Orthorhombic HfZr2ZnP from first principles

HfZr2ZnP was derived from Zr3SiN (Cmcm; itself a constructed crystal) by replacing N by P, then replacing Si by Zn, then replacing 33.3% of the Zr by Hf in an ordered pattern.

Method
We optimised the atoms and lattice with plane-wave PBEsol in Quantum ESPRESSO, keeping the symmetry. For comparison we relaxed it with rVV10+SOC (our DFT code) and the machine-learned potential PET-OMAD-S.

Computing times, on virtual CPUs of a shared AMD EPYC server
Method | k-points | One run
PBEsol (Quantum ESPRESSO) | 8×8×3 | 3.1 min on 8 CPUs
rVV10+SOC (our DFT code) | 8×8×3 | not given
PET-OMAD-S | n/a | under 1 s on 1 CPU
One run is the wall time to compute the 10-atom cell from scratch, at fixed geometry with those k-points, plus any analysis of its bands, orbitals and charges, which differs between methods.

The formation energy's elemental references include orthorhombic P. The density of states is a broadened average over interpolated bands, and can be 20% or more from the value at the Fermi level itself.

Structure
The crystal is orthorhombic (Cmc21). Its primitive cell in extended XYZ format, in Å:
10
Lattice="1.9393 -5.1625 0 1.9393 5.1625 0 0 0 9.4887" pbc="T T T"
P 1.939 5.119 9.481
P 1.939 -5.119 4.737
Zn 1.939 2.738 2.377
Zn 1.939 -2.738 7.121
Zr 1.939 -4.421 2.352
Zr 1.939 4.421 7.096
Zr 1.939 1.498 8.89
Zr 1.939 -1.498 4.145
Hf 1.939 -1.528 0.622
Hf 1.939 1.528 5.366

Properties
Formation energy (eV/atom): PBEsol gives −0.676, rVV10+SOC gives −0.588, PET-OMAD-S gives −0.686
Volume per atom (Å³): PBEsol gives 19.00, rVV10+SOC gives 20.20, PET-OMAD-S gives 19.24
Bulk modulus (GPa): PET-OMAD-S gives 111
Density of states within 0.4 eV of E_F (states/eV per atom): PBEsol gives 0.72, rVV10+SOC gives 0.81

It has no band gap in PBEsol, and the states at the Fermi level are mainly Zr d and Hf d. GAM in the program VASP disagrees on the formation energy, giving −0.401 eV/atom. r2SCAN in our DFT code has no result, as it relaxes the crystal to another structure. r2SCAN in the program GPAW has no result, as it relaxes the crystal to another structure.

Stability
At 0 K, PET-OMAD-S finds no imaginary vibration in a supercell of 40 atoms.